Relaxed structures: P4/mmm TaRu(110) on P63/mmc BN(0001)

3 cells of TaRu(110) on 8 of BN(0001), with [1-10] along [1-100]; the film is strained by +0.8% and −1.2% in the plane and +0.7% along its normal. The learned potential PET-MAD placed the film on the substrate, for up to three pairs of terminations. DFT then relaxed up to 6 Å on each side of the interface, with the rest of the substrate held and the rest of the film rigid, and the same atoms of each slab alone.

The interface (48 B, 48 N, 18 Ru and 18 Ta atoms), relaxed in r2SCAN+rVV10:
132
Lattice="0 4.3341 0 -10.0092 0 0 0 0 43.2" pbc="T T F"
N -8.742 0.723 6.746
N -6.239 0.723 6.746
N -3.737 0.723 6.746
N -1.235 0.723 6.746
B -9.992 1.445 6.746
B -7.49 1.445 6.746
B -4.988 1.445 6.746
B -2.486 1.445 6.746
N -9.993 2.89 6.746
N -7.49 2.89 6.746
N -4.988 2.89 6.746
N -2.486 2.89 6.746
B -8.741 3.612 6.746
B -6.239 3.612 6.746
B -3.737 3.612 6.746
B -1.234 3.612 6.746
B -8.768 0.713 10.069
B -6.265 0.713 10.069
B -3.763 0.713 10.069
B -1.261 0.713 10.069
N -7.517 1.436 10.069
N -5.014 1.436 10.069
N -2.512 1.436 10.069
N -0.01 1.436 10.069
B -7.516 2.88 10.069
B -5.014 2.88 10.069
B -2.512 2.88 10.069
B -0.01 2.88 10.069
N -8.768 3.603 10.069
N -6.266 3.603 10.069
N -3.763 3.603 10.069
N -1.261 3.603 10.069
N -8.758 0.722 13.438
N -6.256 0.722 13.438
N -3.753 0.722 13.438
N -1.251 0.722 13.438
B -7.507 1.445 13.438
B -5.005 1.445 13.438
B -2.502 1.445 13.438
B 0 1.445 13.438
N -7.507 2.889 13.438
N -5.005 2.889 13.438
N -2.502 2.889 13.438
N 0 2.889 13.438
B -8.758 3.612 13.438
B -6.256 3.612 13.438
B -3.753 3.612 13.438
B -1.251 3.612 13.438
B -8.758 0.722 16.674
B -6.256 0.722 16.674
B -3.753 0.722 16.674
B -1.251 0.722 16.674
N -7.507 1.445 16.674
N -5.005 1.445 16.674
N -2.502 1.445 16.674
N 0 1.445 16.674
B -7.507 2.889 16.674
B -5.005 2.889 16.674
B -2.502 2.889 16.674
B 0 2.889 16.674
N -8.758 3.612 16.674
N -6.256 3.612 16.674
N -3.753 3.612 16.674
N -1.251 3.612 16.674
N -8.754 0.71 19.876
N -1.251 0.71 19.889
B -10.007 1.431 19.877
B -7.504 1.433 19.932
N -10.007 2.878 19.866
N -7.504 2.878 19.932
B -8.754 3.6 19.884
B -1.25 3.6 19.898
N -6.254 0.71 19.992
N -3.75 0.71 20.012
B -5.002 1.432 20.016
B -2.5 1.433 19.955
N -5.002 2.877 20.023
N -2.5 2.877 19.96
B -6.253 3.599 19.986
B -3.751 3.599 20.006
N -0.012 1.415 22.789
B -0.008 2.84 22.868
B -8.783 0.701 23.005
N -8.791 3.589 23.006
B -1.22 0.703 23.164
N -7.535 1.411 23.177
N -1.211 3.584 23.169
B -6.277 0.713 23.438
N -2.461 1.409 23.389
B -7.569 2.852 23.38
N -6.281 3.591 23.448
N -4.999 1.413 23.508
B -3.719 0.702 23.61
B -2.427 2.855 23.619
N -3.711 3.592 23.621
B -4.999 2.862 23.758
Ta -0.051 3.639 25.266
Ru -8.107 1.593 25.532
Ru -1.971 1.585 25.614
Ta -6.653 3.688 25.649
Ru -5.072 1.544 25.739
Ta -3.455 3.698 25.951
Ta -0.025 1.466 27.363
Ru -8.398 3.63 27.707
Ru -1.454 3.637 27.69
Ta -6.806 1.481 27.766
Ru -5.307 3.648 27.845
Ta -3.388 1.48 27.954
Ru -1.459 1.462 29.849
Ta -3.368 3.624 29.781
Ta -0.039 3.628 29.846
Ru -8.442 1.457 29.875
Ru -5.273 1.464 29.94
Ta -6.807 3.632 29.972
Ta -6.755 1.46 32.05
Ta -3.419 1.46 32.05
Ta -0.082 1.46 32.05
Ru -8.424 3.629 32.061
Ru -5.088 3.629 32.061
Ru -1.751 3.629 32.061
Ru -8.43 1.46 34.189
Ru -5.094 1.46 34.189
Ru -1.758 1.46 34.189
Ta -6.756 3.628 34.291
Ta -3.419 3.628 34.291
Ta -0.083 3.628 34.291
Ru -8.414 3.628 36.268
Ru -5.078 3.628 36.268
Ru -1.742 3.628 36.268
Ta -6.749 1.462 36.467
Ta -3.412 1.462 36.467
Ta -0.076 1.462 36.467

The strained slab of P4/mmm TaRu(110) alone (18 Ru and 18 Ta atoms), relaxed in r2SCAN+rVV10:
36
Lattice="0 4.3341 0 -10.0092 0 0 0 0 25.6" pbc="T T F"
Ta -6.772 3.633 7.242
Ta -3.399 3.632 7.242
Ru -5.086 1.466 7.484
Ru -8.351 1.466 7.565
Ru -1.822 1.466 7.564
Ta -0.081 3.633 7.746
Ta -6.709 1.466 9.478
Ta -3.463 1.466 9.478
Ru -5.085 3.633 9.537
Ru -8.117 3.633 9.6
Ru -2.053 3.633 9.6
Ta -0.081 1.466 9.696
Ta -0.082 3.633 11.573
Ru -8.206 1.466 11.744
Ru -5.086 1.466 11.719
Ru -1.967 1.466 11.744
Ta -6.715 3.632 11.77
Ta -3.457 3.632 11.77
Ta -6.753 1.465 13.891
Ta -3.417 1.465 13.891
Ta -0.08 1.465 13.891
Ru -8.422 3.634 13.901
Ru -5.086 3.634 13.901
Ru -1.749 3.634 13.901
Ru -8.428 1.465 16.029
Ru -5.092 1.465 16.029
Ru -1.756 1.465 16.029
Ta -6.754 3.632 16.131
Ta -3.417 3.632 16.131
Ta -0.081 3.632 16.131
Ru -8.412 3.632 18.109
Ru -5.076 3.632 18.109
Ru -1.74 3.632 18.109
Ta -6.747 1.466 18.307
Ta -3.41 1.466 18.307
Ta -0.074 1.466 18.307
